Relaxed structures from a DFT study of B on C's site at the C core of the basal 30° Shockley partial in SiC (P63mc)

They can include metastable forms and reference structures, such as a clean host or a free molecule. Learned potentials proposed many of the starting structures, and made any amorphous part.

The defect in the dipole's cell (BC447Si448, charge +1), relaxed in r2SCAN:
896
Lattice="19.1785 -20.1684 -0.681 18.2296 20.1684 0.7312 0 0 12.3107" pbc="T T T"
Si 11.792 0.335 0.031
Si 20.813 -2.199 0.13
C 15.373 -0.33 0.079
C 17.277 -17.958 0.194
Si 20.843 -17.333 0.199
C 20.893 -5.352 0.24
Si 19.102 -4.729 0.226
C 19.045 -2.833 0.154
C 24.43 -2.799 0.184
Si 15.479 -2.222 0.185
Si 26.207 -2.136 0.196
C 15.557 -15.437 0.286
C 20.895 -15.444 0.252
Si 19.117 -14.81 0.261
C 19.145 -12.915 0.291
C 24.501 -12.919 0.317
Si 15.587 -12.291 0.324
Si 20.927 -12.288 0.292
C 15.594 -10.407 0.323
C 20.933 -10.397 0.302
Si 17.369 -9.773 0.301
Si 22.713 -9.758 0.324
C 17.361 -7.88 0.282
C 22.705 -7.858 0.317
Si 15.581 -7.264 0.295
Si 20.917 -7.242 0.283
C 15.557 -5.376 0.266
Si 13.776 -4.761 0.304
Si 24.471 -4.694 0.277
C 13.726 -2.862 0.264
Si 10.192 -2.388 0.309
C 13.808 -12.907 0.363
Si 26.289 -12.297 0.363
C 10.258 -10.399 0.425
C 26.288 -10.397 0.386
Si 12.038 -9.784 0.373
C 12.034 -7.902 0.352
Si 10.254 -7.303 0.413
Si 26.284 -7.206 0.393
C 10.247 -5.43 0.414
C 26.28 -5.296 0.359
Si 28.071 -9.76 0.453
C 28.067 -7.851 0.479
Si 8.467 -4.836 0.505
Si 29.896 -4.696 0.545
C 31.675 -5.348 0.599
C 8.449 -2.976 0.558
C 29.942 -2.8 0.605
C 3.233 -2.844 0.67
Si 5.012 -2.233 0.656
Si 31.757 -2.191 0.692
C 5.126 -0.331 0.752
C 31.884 -0.297 0.839
Si 3.348 0.312 0.779
Si 35.428 0.321 0.84
Si 8.632 0.376 0.771
Si 30.145 0.343 0.911
C 3.443 2.2 0.879
C 8.852 2.184 1.026
C 30.205 2.241 1.026
Si 7.037 2.828 0.959
Si 33.744 2.844 0.963
C 7.09 4.707 1.004
Si 5.3 5.352 0.97
Si 28.481 2.968 1.142
Si 10.699 5.313 1.129
Si 32.02 5.371 1.069
C 10.689 7.222 1.127
C 28.492 4.823 1.163
Si 26.711 5.415 1.24
C 26.709 7.292 1.231
Si 12.474 7.862 1.208
Si 28.489 7.897 1.171
C 12.465 9.759 1.218
Si 24.926 10.389 1.227
C 24.929 12.271 1.222
C 24.996 2.25 1.315
C 12.495 4.696 1.262
C 23.181 4.75 1.322
Si 16.077 5.352 1.327
Si 21.403 5.37 1.342
C 16.052 7.248 1.284
C 21.383 7.262 1.31
Si 17.829 7.877 1.305
Si 23.154 7.891 1.284
C 17.819 9.766 1.293
C 23.149 9.771 1.266
Si 14.25 10.394 1.263
Si 19.598 10.398 1.293
C 14.255 12.294 1.284
C 19.605 12.292 1.301
Si 12.474 12.927 1.25
Si 17.829 12.915 1.31
Si 23.16 12.9 1.27
C 17.857 14.806 1.342
C 23.178 14.788 1.303
Si 16.084 15.439 1.341
Si 21.414 15.427 1.34
Si 25.071 0.351 1.436
C 14.327 2.192 1.421
C 19.7 2.215 1.426
Si 12.523 2.808 1.363
Si 17.913 2.837 1.425
Si 23.221 2.862 1.371
C 17.862 4.726 1.357
C 16.139 17.335 1.403
Si 17.929 17.963 1.421
C 23.338 -0.298 1.524
Si 19.799 0.32 1.531
C 18.014 19.859 1.499
C 18.047 -0.322 1.568
Si 14.424 0.301 1.58
C 19.941 -17.96 1.723
Si 18.172 -17.329 1.741
C 16.383 -2.846 1.723
C 21.725 -2.822 1.692
Si 18.143 -2.211 1.68
Si 23.498 -2.181 1.687
C 12.589 -0.349 1.66
C 18.221 -15.441 1.795
Si 16.45 -14.807 1.824
Si 21.793 -14.811 1.802
C 21.821 -12.914 1.83
Si 18.253 -12.29 1.834
C 18.261 -10.402 1.839
Si 20.038 -9.767 1.838
C 14.694 -7.884 1.843
C 20.029 -7.871 1.823
Si 18.246 -7.253 1.814
C 18.221 -5.364 1.776
C 23.579 -5.332 1.818
Si 16.437 -4.741 1.787
Si 21.779 -4.716 1.773
C 27.207 -2.72 1.816
Si 12.8 -2.24 1.785
C 16.474 -12.915 1.854
Si 12.926 -12.281 1.913
Si 23.605 -12.286 1.854
C 12.929 -10.403 1.904
C 23.61 -10.392 1.87
Si 14.703 -9.776 1.865
Si 25.393 -9.753 1.916
C 25.387 -7.843 1.921
Si 12.913 -7.274 1.878
Si 23.596 -7.227 1.861
C 12.889 -5.385 1.859
Si 11.107 -4.774 1.937
Si 27.191 -4.651 1.904
C 11.044 -2.844 1.931
Si 9.365 -9.786 1.973
C 9.362 -7.91 1.959
Si 7.586 -7.298 2.027
Si 28.966 -7.218 2.036
C 7.591 -5.427 2.056
C 28.976 -5.315 2.053
Si 5.838 -4.764 2.111
Si 7.658 -2.283 2.126
Si 29.053 -2.158 2.145
Si 32.584 -4.72 2.162
C 5.875 -2.862 2.175
C 32.637 -2.823 2.23
Si 2.355 -2.211 2.22
C 7.818 -0.369 2.241
Si 34.436 -2.2 2.269
C 2.441 -0.314 2.294
Si 0.678 0.319 2.318
Si 6.011 0.299 2.31
Si 27.635 0.547 2.348
C 34.528 -0.306 2.368
Si 32.767 0.329 2.404
Si 4.343 2.829 2.441
C 29.276 -0.293 2.456
C 6.13 2.183 2.458
C 32.85 2.218 2.497
C 4.397 4.718 2.493
Si 31.095 2.859 2.567
C 9.794 4.669 2.639
C 31.128 4.747 2.614
Si 8.002 5.329 2.571
C 8.008 7.233 2.589
C 27.62 2.366 2.705
Si 9.792 2.769 2.657
Si 29.372 5.413 2.694
C 29.379 7.291 2.703
Si 9.794 7.861 2.657
C 9.788 9.763 2.682
Si 11.571 10.4 2.748
Si 25.851 2.914 2.824
C 25.827 4.787 2.798
Si 13.398 5.34 2.803
Si 24.054 5.392 2.844
C 13.375 7.238 2.763
C 24.043 7.277 2.821
Si 15.156 7.871 2.812
Si 20.494 7.882 2.846
Si 25.818 7.896 2.777
C 15.145 9.762 2.808
C 20.486 9.769 2.83
C 25.815 9.77 2.759
Si 16.927 10.396 2.83
Si 22.262 10.397 2.81
C 11.57 12.305 2.774
C 16.934 12.293 2.844
C 22.269 12.287 2.812
Si 15.155 12.918 2.833
Si 20.497 12.912 2.841
C 11.601 2.148 2.899
C 22.352 2.228 2.929
Si 15.236 2.827 2.948
C 15.188 4.715 2.866
C 20.525 4.734 2.892
Si 18.745 5.36 2.889
C 18.72 7.255 2.85
C 15.182 14.81 2.864
C 20.52 14.801 2.872
Si 18.752 15.435 2.891
C 18.803 17.331 2.949
C 26.052 -0.248 2.989
Si 22.441 0.334 3.044
C 17.03 2.206 2.972
Si 20.574 2.846 2.951
C 15.378 -0.334 3.114
C 20.692 -0.312 3.089
Si 17.136 0.311 3.078
C 19.043 -2.833 3.233
Si 15.479 -2.224 3.245
Si 20.81 -2.199 3.21
C 17.277 -17.957 3.271
Si 20.838 -17.33 3.277
C 20.892 -15.441 3.33
Si 19.115 -14.808 3.339
C 15.558 -5.376 3.34
C 20.892 -5.352 3.319
Si 19.101 -4.729 3.304
C 13.726 -2.864 3.312
C 24.446 -2.786 3.26
Si 26.235 -2.117 3.28
Si 11.772 0.261 3.29
C 15.557 -15.436 3.363
C 13.809 -12.907 3.441
C 19.143 -12.913 3.369
C 24.501 -12.918 3.395
Si 15.587 -12.291 3.4
Si 20.926 -12.287 3.37
C 15.594 -10.406 3.398
C 20.932 -10.397 3.38
Si 12.038 -9.782 3.449
Si 17.369 -9.773 3.378
Si 22.713 -9.759 3.403
C 12.033 -7.898 3.429
C 17.361 -7.88 3.358
C 22.704 -7.86 3.395
Si 15.581 -7.263 3.372
Si 20.916 -7.243 3.361
C 26.282 -5.296 3.435
Si 13.778 -4.761 3.374
Si 24.477 -4.687 3.355
C 10.258 -10.397 3.504
C 26.288 -10.397 3.464
Si 28.071 -9.76 3.531
Si 10.252 -7.299 3.482
Si 26.285 -7.206 3.47
C 10.244 -5.426 3.486
C 28.067 -7.85 3.556
Si 8.474 -4.805 3.586
Si 29.895 -4.697 3.628
Si 10.222 -2.324 3.585
C 31.675 -5.347 3.677
C 8.469 -2.924 3.65
C 3.222 -2.846 3.744
C 29.939 -2.802 3.695
Si 4.997 -2.227 3.73
Si 31.752 -2.186 3.777
C 5.082 -0.327 3.809
Si 3.328 0.315 3.845
C 31.866 -0.293 3.935
Si 8.594 0.274 3.881
Si 35.43 0.321 3.918
Si 30.105 0.351 4.007
C 3.432 2.204 3.956
Si 7.037 2.816 4.039
Si 33.744 2.845 4.04
Si 5.3 5.352 4.049
C 8.813 2.149 4.101
C 30.208 2.239 4.11
C 7.084 4.704 4.082
Si 32.021 5.371 4.146
Si 7.111 7.871 4.123
C 10.21 -0.511 4.161
Si 28.476 2.924 4.229
C 28.488 4.799 4.245
Si 10.705 5.315 4.207
C 10.692 7.223 4.205
Si 28.489 7.899 4.25
C 12.504 4.696 4.332
Si 26.713 5.41 4.318
C 26.71 7.289 4.309
Si 12.476 7.863 4.286
C 12.466 9.76 4.296
C 23.148 9.771 4.344
Si 14.251 10.395 4.341
Si 24.925 10.389 4.306
C 24.926 12.269 4.303
Si 12.474 12.927 4.328
Si 23.158 12.901 4.348
C 24.996 2.259 4.389
Si 12.541 2.805 4.428
Si 23.222 2.863 4.446
C 17.862 4.724 4.435
C 23.18 4.751 4.399
Si 16.077 5.351 4.405
Si 21.403 5.37 4.419
C 16.051 7.247 4.362
C 21.383 7.262 4.387
Si 17.828 7.876 4.383
Si 23.153 7.891 4.362
C 17.818 9.766 4.371
Si 19.597 10.397 4.371
C 14.255 12.294 4.362
C 19.605 12.292 4.379
Si 17.829 12.915 4.388
C 17.856 14.805 4.42
C 23.174 14.787 4.378
Si 16.084 15.439 4.419
Si 21.41 15.427 4.417
Si 25.11 0.368 4.497
C 14.354 2.194 4.492
C 19.698 2.214 4.504
Si 17.912 2.835 4.502
C 16.139 17.334 4.48
Si 17.928 17.964 4.499
C 18.029 -0.32 4.646
C 23.358 -0.289 4.585
Si 19.789 0.319 4.609
C 18.014 19.859 4.577
C 12.839 -0.366 4.732
Si 14.53 0.299 4.653
C 19.939 -17.959 4.802
Si 18.171 -17.329 4.82
Si 21.781 -4.715 4.85
C 16.374 -2.842 4.799
C 21.729 -2.819 4.767
Si 18.136 -2.209 4.757
Si 23.502 -2.173 4.76
C 18.22 -15.44 4.873
Si 16.449 -14.807 4.902
Si 21.79 -14.807 4.879
C 16.473 -12.914 4.932
C 21.819 -12.911 4.908
Si 18.253 -12.29 4.912
Si 23.606 -12.288 4.932
C 18.26 -10.402 4.916
C 23.61 -10.392 4.949
Si 14.708 -9.781 4.942
Si 20.038 -9.766 4.916
C 14.705 -7.896 4.921
C 20.028 -7.871 4.901
Si 18.244 -7.253 4.892
Si 23.596 -7.226 4.937
C 12.926 -5.423 4.936
C 18.218 -5.363 4.854
C 23.58 -5.332 4.893
Si 16.433 -4.739 4.864
C 27.198 -2.73 4.897
Si 12.868 -2.265 4.867
Si 12.926 -12.28 4.99
C 12.93 -10.401 4.981
Si 25.393 -9.753 4.993
C 9.363 -7.9 5.036
C 25.387 -7.843 4.998
Si 12.93 -7.293 4.956
Si 11.153 -4.847 5.009
Si 27.188 -4.655 4.982
C 11.163 -3.014 5.003
Si 9.366 -9.781 5.051
Si 7.587 -7.289 5.101
Si 28.966 -7.22 5.114
C 7.588 -5.412 5.127
C 28.974 -5.318 5.131
Si 5.828 -4.763 5.187
Si 32.586 -4.721 5.239
C 5.844 -2.872 5.249
Si 7.6 -2.257 5.204
Si 29.024 -2.147 5.224
C 32.642 -2.826 5.306
Si 2.355 -2.21 5.3
Si 34.439 -2.2 5.346
C 7.611 -0.358 5.311
C 2.441 -0.313 5.378
C 34.538 -0.306 5.445
Si 0.678 0.319 5.399
Si 5.927 0.307 5.385
C 29.164 -0.263 5.517
Si 32.78 0.33 5.474
C 6.103 2.192 5.535
Si 4.334 2.838 5.518
C 32.854 2.219 5.575
Si 31.1 2.861 5.641
C 4.391 4.724 5.57
Si 8.006 5.322 5.643
Si 9.807 2.751 5.699
C 9.8 4.661 5.709
C 31.13 4.749 5.691
C 8.01 7.23 5.666
Si 9.794 7.861 5.735
C 27.591 2.37 5.779
Si 29.374 5.416 5.763
C 13.375 7.235 5.841
C 29.38 7.292 5.777
C 9.788 9.763 5.76
C 25.816 9.771 5.836
Si 11.571 10.4 5.825
C 10.245 -0.521 5.901
Si 25.837 2.925 5.899
C 15.189 4.715 5.947
C 25.822 4.794 5.877
Si 13.397 5.335 5.881
Si 24.051 5.396 5.922
C 18.72 7.254 5.928
C 24.042 7.28 5.898
Si 15.156 7.87 5.89
Si 20.494 7.882 5.924
Si 25.818 7.897 5.854
C 15.145 9.762 5.886
C 20.486 9.769 5.908
Si 16.927 10.395 5.908
Si 22.262 10.397 5.888
C 11.57 12.305 5.852
C 16.934 12.292 5.922
C 22.268 12.288 5.89
Si 15.155 12.918 5.911
Si 20.496 12.912 5.919
C 15.183 14.809 5.942
C 25.946 -0.285 6.045
C 11.639 2.157 5.954
C 22.356 2.228 6.006
Si 15.237 2.826 6.028
Si 20.575 2.845 6.028
C 20.526 4.734 5.97
Si 18.745 5.36 5.967
C 20.52 14.801 5.951
Si 18.752 15.436 5.969
C 18.803 17.331 6.028
Si 22.451 0.334 6.112
Si 27.59 0.551 6.141
C 17.032 2.207 6.054
C 15.392 -0.33 6.23
C 20.697 -0.311 6.163
Si 11.871 0.266 6.189
Si 17.141 0.312 6.179
C 19.044 -2.832 6.309
C 24.429 -2.799 6.339
Si 15.489 -2.22 6.338
Si 20.811 -2.199 6.285
C 17.278 -17.958 6.351
Si 20.838 -17.329 6.355
C 15.557 -15.437 6.442
C 20.891 -15.441 6.407
Si 19.115 -14.808 6.417
C 19.143 -12.913 6.446
Si 20.926 -12.287 6.448
C 17.362 -7.88 6.437
Si 20.917 -7.242 6.438
C 15.561 -5.377 6.421
C 20.893 -5.352 6.395
Si 19.101 -4.728 6.381
Si 24.471 -4.694 6.433
C 13.741 -2.866 6.415
Si 26.207 -2.136 6.352
C 13.809 -12.907 6.518
C 24.503 -12.922 6.472
Si 15.587 -12.291 6.479
C 15.594 -10.407 6.478
C 20.933 -10.396 6.458
C 26.288 -10.398 6.542
Si 12.038 -9.782 6.528
Si 17.37 -9.773 6.456
Si 22.713 -9.759 6.48
C 12.034 -7.899 6.507
C 22.705 -7.858 6.473
Si 15.583 -7.264 6.45
Si 26.284 -7.206 6.548
C 26.28 -5.296 6.514
Si 13.783 -4.762 6.457
Si 10.252 -2.332 6.479
C 10.258 -10.397 6.58
Si 28.071 -9.76 6.608
C 28.066 -7.85 6.634
Si 10.253 -7.298 6.566
C 10.248 -5.426 6.566
Si 8.481 -4.796 6.649
Si 29.897 -4.696 6.7
C 8.488 -2.912 6.69
Si 8.671 0.248 6.749
C 31.676 -5.348 6.754
C 3.223 -2.846 6.826
C 29.943 -2.8 6.76
Si 4.997 -2.225 6.811
Si 31.757 -2.191 6.847
C 5.07 -0.327 6.914
Si 3.327 0.316 6.94
C 31.885 -0.297 6.994
Si 35.43 0.321 6.999
C 3.43 2.205 7.036
Si 30.145 0.343 7.067
Si 7.055 2.796 7.099
Si 33.744 2.844 7.119
Si 5.305 5.345 7.123
C 8.852 2.116 7.152
C 30.205 2.241 7.181
C 7.094 4.691 7.156
Si 32.02 5.371 7.225
Si 7.112 7.869 7.199
Si 28.481 2.968 7.297
C 28.492 4.823 7.318
Si 10.703 5.31 7.28
C 10.691 7.22 7.282
Si 28.489 7.897 7.327
C 12.5 4.691 7.413
Si 26.711 5.415 7.395
C 16.052 7.247 7.44
C 26.71 7.292 7.387
Si 12.475 7.861 7.363
Si 23.154 7.892 7.44
C 12.466 9.759 7.373
C 17.819 9.766 7.449
C 23.149 9.772 7.421
Si 14.251 10.394 7.419
Si 19.597 10.397 7.449
Si 24.926 10.391 7.382
C 14.255 12.294 7.439
C 24.928 12.273 7.378
Si 12.474 12.927 7.406
Si 23.159 12.901 7.426
C 24.996 2.25 7.47
Si 12.532 2.797 7.502
Si 23.221 2.862 7.526
C 17.863 4.725 7.514
C 23.181 4.75 7.477
Si 16.078 5.352 7.483
Si 21.403 5.37 7.497
C 21.383 7.262 7.465
Si 17.829 7.876 7.46
C 19.605 12.292 7.457
Si 17.829 12.915 7.466
C 17.856 14.806 7.499
C 23.175 14.787 7.458
Si 16.084 15.44 7.497
Si 21.411 15.427 7.495
Si 25.07 0.351 7.591
C 14.341 2.192 7.573
C 19.701 2.215 7.583
Si 17.915 2.837 7.581
C 16.139 17.335 7.56
Si 17.929 17.964 7.579
C 18.046 -0.321 7.729
C 23.337 -0.297 7.68
Si 14.456 0.299 7.741
Si 19.799 0.32 7.689
C 18.017 19.859 7.661
C 21.724 -2.821 7.848
Si 18.144 -2.21 7.837
Si 23.497 -2.181 7.843
C 12.678 -0.355 7.82
C 19.943 -17.96 7.882
Si 18.173 -17.33 7.898
C 18.222 -5.364 7.932
Si 16.438 -4.74 7.943
Si 21.779 -4.716 7.929
C 16.385 -2.845 7.882
Si 12.832 -2.243 7.944
C 18.221 -15.441 7.951
Si 16.45 -14.807 7.98
Si 21.795 -14.812 7.955
C 16.474 -12.915 8.009
C 21.821 -12.914 7.985
Si 18.254 -12.29 7.99
Si 23.607 -12.288 8.008
C 18.261 -10.403 7.994
C 23.61 -10.393 8.025
Si 14.704 -9.777 8.02
Si 20.039 -9.767 7.994
C 14.697 -7.886 7.998
C 20.029 -7.871 7.979
Si 12.917 -7.276 8.034
Si 18.247 -7.253 7.969
Si 23.596 -7.227 8.016
C 12.899 -5.389 8.014
C 23.579 -5.332 7.974
C 27.207 -2.72 7.971
Si 12.926 -12.281 8.068
C 12.93 -10.403 8.059
Si 9.365 -9.784 8.127
Si 25.393 -9.753 8.07
C 9.362 -7.908 8.112
C 25.387 -7.844 8.076
Si 11.121 -4.78 8.082
Si 27.191 -4.651 8.059
C 11.08 -2.865 8.071
Si 7.59 -7.288 8.175
Si 28.966 -7.219 8.191
C 7.598 -5.409 8.198
C 28.976 -5.315 8.208
Si 5.84 -4.759 8.261
Si 32.584 -4.72 8.317
C 5.879 -2.862 8.32
Si 7.661 -2.268 8.268
Si 29.053 -2.158 8.3
C 7.798 -0.369 8.332
C 32.637 -2.823 8.386
Si 2.358 -2.211 8.379
Si 34.436 -2.2 8.426
Si 6.027 0.294 8.428
C 2.45 -0.314 8.47
C 34.529 -0.306 8.525
Si 0.684 0.319 8.485
Si 27.635 0.547 8.503
C 29.276 -0.293 8.611
Si 32.767 0.329 8.56
C 6.132 2.18 8.605
Si 4.349 2.827 8.588
C 4.399 4.716 8.647
C 32.851 2.218 8.653
Si 31.096 2.859 8.722
Si 8.004 5.321 8.716
C 8.009 7.229 8.743
Si 9.795 2.746 8.769
C 9.795 4.657 8.783
C 31.129 4.747 8.77
Si 29.372 5.413 8.849
Si 9.794 7.86 8.811
C 9.788 9.762 8.837
C 27.62 2.366 8.86
C 13.375 7.236 8.917
C 29.379 7.291 8.858
Si 25.818 7.896 8.932
C 25.816 9.77 8.913
Si 11.571 10.399 8.903
C 11.57 12.305 8.929
C 11.614 2.147 9.041
Si 25.851 2.914 8.98
C 15.188 4.715 9.023
C 20.525 4.734 9.048
C 25.827 4.787 8.953
Si 13.397 5.338 8.954
Si 18.745 5.36 9.045
Si 24.054 5.393 9
C 18.72 7.254 9.006
C 24.043 7.278 8.976
Si 15.156 7.87 8.967
Si 20.494 7.882 9.002
C 15.145 9.762 8.964
C 20.486 9.769 8.986
Si 16.927 10.396 8.986
Si 22.262 10.397 8.965
C 16.934 12.293 9
C 22.268 12.287 8.968
Si 15.155 12.918 8.988
Si 20.497 12.912 8.997
C 15.182 14.81 9.02
C 20.521 14.801 9.03
Si 18.753 15.436 9.047
C 26.052 -0.248 9.144
C 17.03 2.206 9.13
C 22.352 2.228 9.085
Si 15.236 2.826 9.103
Si 20.573 2.846 9.107
C 18.805 17.331 9.107
C 20.692 -0.311 9.246
Si 17.136 0.311 9.246
Si 22.441 0.334 9.2
C 15.378 -0.333 9.29
C 17.278 -17.958 9.428
Si 20.846 -17.334 9.432
C 19.043 -2.833 9.391
C 24.445 -2.786 9.415
Si 15.483 -2.224 9.409
Si 20.81 -2.199 9.366
Si 26.235 -2.117 9.435
Si 11.805 0.263 9.383
C 15.558 -15.437 9.519
C 20.897 -15.445 9.485
Si 19.118 -14.81 9.494
C 19.145 -12.915 9.524
C 24.502 -12.92 9.55
Si 20.927 -12.289 9.525
C 20.933 -10.398 9.536
Si 17.37 -9.774 9.533
C 17.362 -7.88 9.514
Si 15.583 -7.264 9.528
Si 20.916 -7.243 9.516
C 15.56 -5.377 9.496
C 20.892 -5.352 9.475
Si 13.78 -4.763 9.534
Si 19.101 -4.728 9.46
Si 24.477 -4.687 9.51
C 13.733 -2.865 9.481
C 13.809 -12.908 9.596
Si 15.588 -12.292 9.556
C 15.594 -10.407 9.553
C 26.288 -10.397 9.619
Si 12.038 -9.783 9.604
Si 22.713 -9.76 9.557
C 12.035 -7.901 9.584
C 22.704 -7.86 9.551
Si 10.254 -7.302 9.635
Si 26.284 -7.206 9.625
C 10.249 -5.43 9.635
C 26.282 -5.296 9.59
C 10.258 -10.397 9.658
Si 28.071 -9.76 9.685
C 28.067 -7.851 9.711
Si 8.48 -4.81 9.734
Si 10.244 -2.344 9.689
C 31.674 -5.348 9.832
Si 29.895 -4.697 9.783
C 8.483 -2.929 9.791
C 3.237 -2.841 9.9
C 29.938 -2.802 9.85
Si 5.02 -2.231 9.882
Si 31.751 -2.186 9.932
Si 8.64 0.285 9.895
C 5.162 -0.331 9.987
Si 3.366 0.312 10.016
C 10.242 -0.52 10.071
C 31.865 -0.293 10.09
Si 35.431 0.321 10.075
C 3.448 2.199 10.112
Si 30.105 0.351 10.162
C 8.826 2.145 10.235
Si 7.05 2.815 10.173
Si 33.745 2.844 10.196
C 7.088 4.701 10.234
Si 5.303 5.349 10.2
C 30.208 2.239 10.265
Si 32.022 5.371 10.302
Si 7.111 7.87 10.275
Si 28.475 2.924 10.384
C 28.488 4.799 10.4
Si 10.701 5.312 10.354
C 10.69 7.221 10.359
Si 12.475 7.861 10.44
Si 28.489 7.899 10.404
C 24.996 2.26 10.544
C 12.5 4.698 10.486
Si 26.713 5.41 10.474
C 16.051 7.247 10.518
C 21.383 7.262 10.542
C 26.71 7.289 10.464
Si 17.828 7.876 10.538
Si 23.154 7.891 10.517
C 12.466 9.759 10.451
C 17.818 9.766 10.527
C 23.149 9.772 10.498
Si 14.25 10.394 10.496
Si 19.598 10.397 10.527
Si 24.927 10.39 10.458
C 14.255 12.294 10.517
C 19.605 12.292 10.535
C 24.929 12.272 10.452
Si 12.474 12.927 10.483
Si 17.83 12.915 10.544
Si 23.16 12.901 10.501
C 23.178 14.789 10.531
C 14.344 2.192 10.649
Si 12.536 2.811 10.569
Si 23.222 2.863 10.601
C 17.861 4.725 10.592
C 23.181 4.751 10.554
Si 16.075 5.351 10.561
Si 21.404 5.371 10.575
C 17.857 14.806 10.576
Si 16.085 15.439 10.575
Si 21.416 15.429 10.571
C 16.14 17.335 10.637
C 23.359 -0.289 10.741
Si 25.11 0.369 10.652
C 19.697 2.214 10.661
Si 17.911 2.835 10.66
Si 17.929 17.963 10.655
C 18.016 19.859 10.737
C 18.03 -0.32 10.808
Si 14.505 0.3 10.824
Si 19.79 0.319 10.768
C 21.729 -2.819 10.923
Si 18.137 -2.21 10.916
Si 23.503 -2.173 10.915
C 12.78 -0.359 10.908
C 19.946 -17.962 10.958
Si 18.174 -17.331 10.975
C 18.222 -15.442 11.028
Si 21.795 -14.812 11.034
Si 18.244 -7.253 11.047
C 18.218 -5.364 11.01
C 23.58 -5.332 11.048
Si 16.433 -4.739 11.021
Si 21.781 -4.715 11.005
C 16.374 -2.842 10.961
Si 12.852 -2.267 11.027
Si 16.45 -14.808 11.058
C 16.474 -12.915 11.087
C 21.822 -12.915 11.063
Si 12.926 -12.28 11.145
Si 18.254 -12.291 11.068
Si 23.606 -12.287 11.086
C 12.93 -10.402 11.137
C 18.26 -10.403 11.072
C 23.61 -10.392 11.103
Si 14.709 -9.782 11.097
Si 20.038 -9.767 11.071
Si 25.393 -9.753 11.148
C 14.707 -7.899 11.076
C 20.028 -7.871 11.057
Si 12.932 -7.297 11.112
Si 23.596 -7.227 11.092
C 12.927 -5.429 11.093
Si 27.188 -4.655 11.138
C 11.159 -3.028 11.143
C 27.198 -2.73 11.052
Si 9.367 -9.782 11.206
C 9.366 -7.902 11.191
C 25.388 -7.843 11.154
Si 11.154 -4.858 11.16
Si 7.588 -7.297 11.252
Si 28.965 -7.22 11.269
C 7.591 -5.424 11.275
C 28.974 -5.318 11.286
Si 5.834 -4.769 11.341
Si 32.585 -4.721 11.394
C 5.862 -2.871 11.403
Si 7.638 -2.312 11.362
Si 29.024 -2.147 11.379
C 32.642 -2.827 11.461
Si 2.365 -2.212 11.454
Si 34.438 -2.2 11.501
C 7.854 -0.4 11.488
C 2.461 -0.315 11.535
C 34.535 -0.306 11.599
Si 0.688 0.317 11.555
Si 6.016 0.311 11.565
Si 32.779 0.33 11.628
B 9.955 -0.575 11.743
C 29.164 -0.263 11.672
C 6.142 2.184 11.692
C 32.854 2.219 11.73
Si 4.347 2.828 11.671
C 4.401 4.716 11.725
Si 9.796 2.769 11.84
Si 31.099 2.861 11.796
C 31.13 4.749 11.846
Si 8.001 5.328 11.794
C 8.008 7.232 11.821
C 27.591 2.37 11.934
C 9.792 4.668 11.861
Si 29.374 5.416 11.918
C 29.38 7.292 11.932
Si 9.793 7.861 11.889
C 9.787 9.762 11.915
C 25.822 4.794 12.032
Si 13.394 5.335 12.037
C 13.373 7.235 11.996
Si 15.155 7.869 12.045
Si 25.818 7.897 12.008
C 15.144 9.761 12.041
C 25.816 9.772 11.99
Si 11.571 10.399 11.98
Si 22.263 10.398 12.043
C 11.57 12.304 12.007
C 22.27 12.289 12.045
C 11.624 2.192 12.113
Si 25.837 2.925 12.054
C 15.185 4.715 12.103
C 20.526 4.734 12.125
Si 18.745 5.36 12.122
Si 24.051 5.396 12.077
C 18.721 7.255 12.083
C 24.042 7.28 12.054
Si 20.494 7.882 12.079
C 20.486 9.769 12.063
Si 16.927 10.395 12.063
C 16.934 12.292 12.077
Si 15.155 12.917 12.066
Si 20.498 12.913 12.074
C 15.182 14.809 12.098
C 20.523 14.803 12.106
Si 18.754 15.436 12.124
C 25.946 -0.285 12.201
C 17.025 2.206 12.211
C 22.356 2.228 12.162
Si 15.229 2.827 12.184
Si 20.575 2.846 12.184
C 18.809 17.332 12.183
C 20.7 -0.311 12.318
Si 17.133 0.312 12.337
Si 22.453 0.334 12.267
Si 27.59 0.551 12.297
